Relaxed surfaces of Zn7MgSn2Pb2O8 (P1)

Miller indices refer to the conventional cell with roughly a = 5.6 Å, b = 3.3 Å, c = 17.2 Å, alpha = 85.6°, beta = 83.3°, gamma = 90.0°. A slab's termination, or an adsorbate's site, needn't be the most stable one. Unless it was free, the lattice is the bulk crystal's, which may come from another functional.

A (001) slab (1 Mg, 8 O, 2 Pb, 2 Sn and 7 Zn atoms), relaxed in r2SCAN+rVV10 with the first 8 atoms held:
20
Lattice="3.2703 0 0 0.0051 5.6199 0 0 0 28.9012" pbc="T T F"
O 1.56 4.635 12.819
Zn 1.639 1.018 12.88
Zn 3.198 3.808 13.548
O 0.011 1.797 13.612
Zn 3.249 1.852 15.617
O 3.222 3.867 15.556
Zn 1.587 4.669 16.242
O 1.613 1.05 16.289
Pb 1.553 2.088 7.031
Pb 3.021 4.895 7.675
Sn 1.907 1.515 10.04
Sn 1.393 4.312 10.623
Zn 1.602 1.026 18.303
O 1.595 4.64 18.289
O 3.236 1.83 18.895
Zn 3.23 3.766 18.865
O 3.232 3.869 20.926
Zn 3.233 1.874 21.004
Mg 1.597 4.797 21.225
O 1.597 1.033 21.463

A (001) slab (1 Mg, 8 O, 2 Pb, 2 Sn and 7 Zn atoms), relaxed in r2SCAN+rVV10 with the first 8 atoms held:
20
Lattice="3.2703 0 0 0.0051 5.6199 0 0 0 28.4976" pbc="T T F"
O 3.222 3.867 12.508
Zn 3.249 1.852 12.569
O 1.613 1.05 13.241
Zn 1.587 4.669 13.194
Zn 1.603 1.003 15.249
O 1.594 4.614 15.218
Zn 3.229 3.779 15.848
O 3.238 1.791 15.939
Sn 3.23 1.537 7.205
Sn 1.601 4.393 7.617
Zn 1.6 1.112 9.686
O 1.598 4.655 9.796
Zn 3.232 3.821 10.514
O 3.237 1.809 10.563
O 3.232 3.869 17.879
Zn 3.233 1.874 17.954
Mg 1.597 4.676 18.534
O 1.598 1.023 18.62
Pb 1.599 1.29 21.024
Pb 3.237 4.106 21.502
